Relaxed structures: MgCd4Se5

Films of MgCd4Se5 with (100) faces were cut to different thicknesses. Each has the bulk's composition, and bare surfaces. Indices refer to the conventional cell of the ordered crystal (I-4). On the cubic axes of the simpler crystal in which Mg and Cd aren't told apart, (100) is of the type {310}. The in-plane lattice was held at the bulk's, and all atoms relaxed.

The (100) surface of MgCd4Se5 (I-4), 4.8 Å film, relaxed in HSE06:
10
Lattice="6.1051 0 0 0 9.6517 0 0 0 16.8495" pbc="T T F"
Se 1.971 6.069 6.486
Se 4.439 2.924 7.161
Cd 0.084 6.773 7.942
Cd 2.888 8.009 8.077
Se 0.965 0 8.425
Mg 3.165 4.826 8.425
Cd 2.888 1.642 8.772
Cd 0.084 2.879 8.908
Se 4.439 6.727 9.688
Se 1.971 3.582 10.363

The (100) surface of MgCd4Se5 (I-4), 4.8 Å film, relaxed in PBEsol:
10
Lattice="6.0516 0 0 0 9.5684 0 0 0 16.8495" pbc="T T F"
Se 1.964 6.066 6.51
Se 4.413 2.902 7.104
Cd 0.091 6.742 7.986
Cd 2.857 7.955 8.17
Se 0.891 0 8.425
Mg 3.151 4.784 8.425
Cd 2.857 1.613 8.679
Cd 0.091 2.827 8.864
Se 4.413 6.666 9.746
Se 1.964 3.502 10.339

The (100) surface of MgCd4Se5 (I-4), 4.8 Å film, relaxed in r2SCAN:
10
Lattice="6.0954 0 0 0 9.6359 0 0 0 16.8495" pbc="T T F"
Se 1.968 6.075 6.501
Se 4.433 2.93 7.127
Cd 0.09 6.778 7.973
Cd 2.887 8.005 8.118
Se 0.934 0 8.425
Mg 3.166 4.818 8.425
Cd 2.887 1.63 8.731
Cd 0.09 2.858 8.876
Se 4.433 6.706 9.722
Se 1.968 3.561 10.348

The (100) surface of MgCd4Se5 (I-4), 9.6 Å film, relaxed in HSE06:
20
Lattice="6.1051 0 0 0 9.6517 0 0 0 21.6335" pbc="T T F"
Se 1.775 5.65 6.224
Se 4.729 3.05 7.27
Cd 2.911 1.426 7.492
Cd 0.31 6.995 7.641
Mg 3.076 4.88 8.182
Se 1.248 9.542 8.486
Cd 5.917 2.049 9.4
Se 4.486 6.764 9.356
Se 1.563 3.886 10.212
Cd 2.986 8.752 10.386
Cd 6.038 5.725 11.248
Se 4.615 0.94 11.421
Cd 2.865 2.777 12.234
Se 1.433 7.714 12.278
Se 4.3 4.936 13.147
Mg 0.023 9.597 13.452
Cd 3.362 7.483 13.992
Cd 5.963 3.399 14.142
Se 1.677 1.776 14.364
Se 4.827 8.828 15.409

The (100) surface of MgCd4Se5 (I-4), 9.6 Å film, relaxed in PBEsol:
20
Lattice="6.0516 0 0 0 9.5684 0 0 0 21.6335" pbc="T T F"
Se 1.506 5.332 6.352
Se 4.755 3.064 7.233
Cd 2.918 1.478 7.605
Cd 0.404 7.014 7.737
Mg 3.077 4.829 8.206
Se 1.25 9.47 8.545
Cd 5.856 2.075 9.379
Se 4.431 6.752 9.353
Se 1.586 3.825 10.235
Cd 2.962 8.693 10.449
Cd 5.987 5.66 11.185
Se 4.612 0.959 11.399
Cd 2.83 2.709 12.254
Se 1.406 7.601 12.28
Se 4.276 4.883 13.089
Mg 0.051 9.524 13.428
Cd 3.43 7.338 13.896
Cd 5.944 3.306 14.028
Se 1.73 1.72 14.4
Se 4.532 9.02 15.282

The (100) surface of MgCd4Se5 (I-4), 9.6 Å film, relaxed in r2SCAN:
20
Lattice="6.0954 0 0 0 9.6359 0 0 0 21.6335" pbc="T T F"
Se 1.745 5.601 6.235
Se 4.738 3.059 7.27
Cd 2.91 1.45 7.551
Cd 0.318 6.969 7.666
Mg 3.081 4.877 8.186
Se 1.239 9.518 8.488
Cd 5.91 2.046 9.397
Se 4.467 6.766 9.36
Se 1.573 3.877 10.207
Cd 2.971 8.751 10.397
Cd 6.019 5.702 11.236
Se 4.621 0.941 11.427
Cd 2.862 2.772 12.236
Se 1.419 7.688 12.273
Se 4.286 4.936 13.145
Mg 0.034 9.577 13.448
Cd 3.366 7.485 13.968
Cd 5.958 3.368 14.082
Se 1.69 1.759 14.364
Se 4.793 8.852 15.398

The (100) surface of MgCd4Se5 (I-4), 14.4 Å film, relaxed in HSE06:
30
Lattice="6.1051 0 0 0 9.6517 0 0 0 26.4175" pbc="T T F"
Se 1.792 5.682 6.194
Se 4.751 3.045 7.243
Cd 2.954 1.401 7.501
Cd 0.311 6.99 7.629
Mg 3.091 4.879 8.14
Se 1.255 9.54 8.478
Cd 5.98 2.086 9.372
Se 4.497 6.737 9.352
Se 1.613 3.924 10.188
Cd 2.982 8.703 10.369
Se 4.558 0.963 11.324
Cd 6.088 5.758 11.25
Cd 2.99 2.921 12.22
Se 1.434 7.742 12.297
Mg 6.055 0 13.209
Se 4.562 4.826 13.209
Se 1.434 1.91 14.12
Cd 2.99 6.731 14.198
Se 4.558 8.688 15.094
Cd 6.088 3.893 15.167
Cd 2.982 0.949 16.049
Se 1.613 5.728 16.229
Cd 5.98 7.565 17.045
Se 4.497 2.914 17.065
Se 1.255 0.111 17.94
Mg 3.091 4.773 18.278
Cd 0.311 2.661 18.789
Cd 2.954 8.251 18.917
Se 4.751 6.607 19.175
Se 1.792 3.97 20.224

The (100) surface of MgCd4Se5 (I-4), 14.4 Å film, relaxed in PBEsol:
30
Lattice="6.0516 0 0 0 9.5684 0 0 0 26.4175" pbc="T T F"
Se 1.602 5.407 6.289
Se 4.77 3.024 7.259
Cd 2.946 1.43 7.631
Cd 0.364 6.93 7.733
Mg 3.085 4.807 8.184
Se 1.234 9.44 8.515
Cd 5.933 2.073 9.399
Se 4.444 6.692 9.388
Se 1.618 3.872 10.228
Cd 2.951 8.641 10.395
Cd 6.038 5.693 11.246
Se 4.516 0.966 11.331
Cd 2.971 2.898 12.253
Se 1.422 7.66 12.29
Mg 6.006 0 13.209
Se 4.542 4.784 13.209
Se 1.422 1.908 14.127
Cd 2.971 6.67 14.164
Se 4.516 8.602 15.087
Cd 6.038 3.876 15.171
Cd 2.951 0.927 16.023
Se 1.618 5.696 16.189
Se 4.444 2.876 17.029
Cd 5.933 7.496 17.018
Se 1.234 0.128 17.902
Mg 3.085 4.761 18.233
Cd 0.364 2.639 18.684
Cd 2.946 8.139 18.787
Se 4.77 6.545 19.159
Se 1.602 4.161 20.129

The (100) surface of MgCd4Se5 (I-4), 14.4 Å film, relaxed in r2SCAN:
30
Lattice="6.0954 0 0 0 9.6359 0 0 0 26.4175" pbc="T T F"
Se 1.771 5.644 6.205
Se 4.759 3.049 7.25
Cd 2.953 1.421 7.568
Cd 0.317 6.959 7.657
Mg 3.098 4.873 8.146
Se 1.239 9.518 8.481
Cd 5.974 2.086 9.381
Se 4.48 6.734 9.365
Se 1.625 3.919 10.187
Cd 2.964 8.697 10.374
Cd 6.083 5.745 11.245
Se 4.548 0.964 11.327
Cd 2.986 2.921 12.228
Se 1.426 7.729 12.303
Mg 6.039 0 13.209
Se 4.564 4.818 13.209
Se 1.426 1.907 14.115
Cd 2.986 6.715 14.19
Se 4.548 8.672 15.09
Cd 6.083 3.891 15.172
Cd 2.964 0.939 16.043
Se 1.625 5.717 16.23
Cd 5.974 7.55 17.036
Se 4.48 2.902 17.052
Se 1.239 0.118 17.936
Mg 3.098 4.763 18.272
Cd 0.317 2.677 18.761
Cd 2.953 8.215 18.85
Se 4.759 6.587 19.168
Se 1.771 3.992 20.212

The (100) surface of MgCd4Se5 (I-4), 19.1 Å film, relaxed in HSE06:
40
Lattice="6.1051 0 0 0 9.6517 0 0 0 31.2015" pbc="T T F"
Se 1.808 5.691 6.18
Se 4.758 3.051 7.219
Cd 2.959 1.409 7.474
Cd 0.318 6.986 7.616
Mg 3.101 4.882 8.128
Se 1.262 9.546 8.45
Cd 5.985 2.09 9.347
Se 4.511 6.735 9.345
Se 1.618 3.923 10.171
Cd 2.992 8.708 10.336
Cd 6.102 5.755 11.247
Se 4.561 0.971 11.298
Cd 2.984 2.92 12.207
Se 1.457 7.744 12.272
Mg 6.07 0.002 13.169
Se 4.563 4.817 13.198
Se 1.443 1.895 14.114
Cd 3.042 6.766 14.17
Se 4.6 8.721 15.072
Cd 6.075 3.849 15.155
Cd 3.022 0.977 16.046
Se 1.547 5.756 16.129
Cd 6.094 7.712 17.031
Se 4.495 2.931 17.087
Se 1.511 0.009 18.004
Mg 3.018 4.824 18.033
Se 4.51 6.734 18.929
Cd 6.036 1.906 18.994
Se 1.509 3.854 19.904
Cd 3.049 8.722 19.954
Cd 6.045 5.769 20.865
Se 4.671 0.902 21.03
Cd 2.932 2.736 21.855
Se 1.459 7.743 21.856
Se 4.315 4.932 22.751
Mg 0.049 9.595 23.074
Cd 3.37 7.491 23.586
Cd 6.011 3.417 23.727
Se 1.705 1.775 23.983
Se 4.861 8.787 25.022

The (100) surface of MgCd4Se5 (I-4), 19.1 Å film, relaxed in PBEsol:
40
Lattice="6.0516 0 0 0 9.5684 0 0 0 31.2015" pbc="T T F"
Se 1.591 5.406 6.305
Se 4.777 3.049 7.25
Cd 2.948 1.457 7.624
Cd 0.382 6.964 7.739
Mg 3.095 4.828 8.191
Se 1.243 9.464 8.519
Cd 5.931 2.098 9.393
Se 4.461 6.707 9.396
Se 1.623 3.883 10.23
Cd 2.963 8.654 10.393
Se 4.522 0.985 11.324
Cd 6.047 5.701 11.26
Cd 2.958 2.9 12.26
Se 1.45 7.659 12.295
Se 4.536 4.781 13.211
Mg 6.021 9.567 13.183
Se 1.439 1.88 14.143
Cd 3.021 6.703 14.18
Se 4.558 8.64 15.083
Cd 6.029 3.823 15.151
Cd 3.004 0.961 16.051
Se 1.532 5.713 16.118
Cd 6.047 7.65 17.021
Se 4.465 2.905 17.059
Se 1.51 0.003 17.991
Mg 2.995 4.785 18.018
Cd 5.984 1.885 18.942
Se 4.476 6.693 18.906
Se 1.496 3.799 19.877
Cd 3.021 8.651 19.941
Cd 5.988 5.699 20.809
Se 4.649 0.901 20.971
Cd 2.905 2.687 21.809
Se 1.435 7.645 21.806
Se 4.268 4.889 22.682
Mg 0.069 9.524 23.011
Cd 3.408 7.389 23.462
Cd 5.974 3.327 23.577
Se 1.751 1.735 23.951
Se 4.616 8.946 24.897

The (100) surface of MgCd4Se5 (I-4), 19.1 Å film, relaxed in r2SCAN:
40
Lattice="6.0954 0 0 0 9.6359 0 0 0 31.2015" pbc="T T F"
Se 1.79 5.651 6.195
Se 4.765 3.052 7.228
Cd 2.957 1.425 7.542
Cd 0.322 6.949 7.647
Mg 3.108 4.873 8.138
Se 1.246 9.519 8.455
Cd 5.978 2.085 9.358
Se 4.495 6.727 9.363
Se 1.628 3.915 10.172
Cd 2.975 8.7 10.343
Cd 0.001 5.738 11.25
Se 4.552 0.97 11.305
Cd 2.978 2.917 12.218
Se 1.452 7.728 12.28
Se 4.56 4.808 13.202
Mg 6.058 9.634 13.169
Se 1.436 1.888 14.115
Cd 3.039 6.754 14.172
Se 4.595 8.708 15.072
Cd 6.067 3.842 15.16
Cd 3.019 0.976 16.041
Se 1.547 5.746 16.129
Cd 6.087 7.7 17.029
Se 4.483 2.93 17.087
Se 1.513 0.01 17.999
Mg 3.01 4.819 18.033
Se 4.5 6.726 18.921
Cd 6.026 1.901 18.984
Se 1.504 3.848 19.897
Cd 3.049 8.715 19.952
Cd 6.022 5.754 20.858
Se 4.676 0.903 21.029
Cd 2.931 2.733 21.844
Se 1.447 7.727 21.838
Se 4.293 4.935 22.746
Mg 0.061 9.581 23.064
Cd 3.37 7.505 23.554
Cd 6.005 3.393 23.659
Se 1.717 1.766 23.974
Se 4.837 8.802 25.006
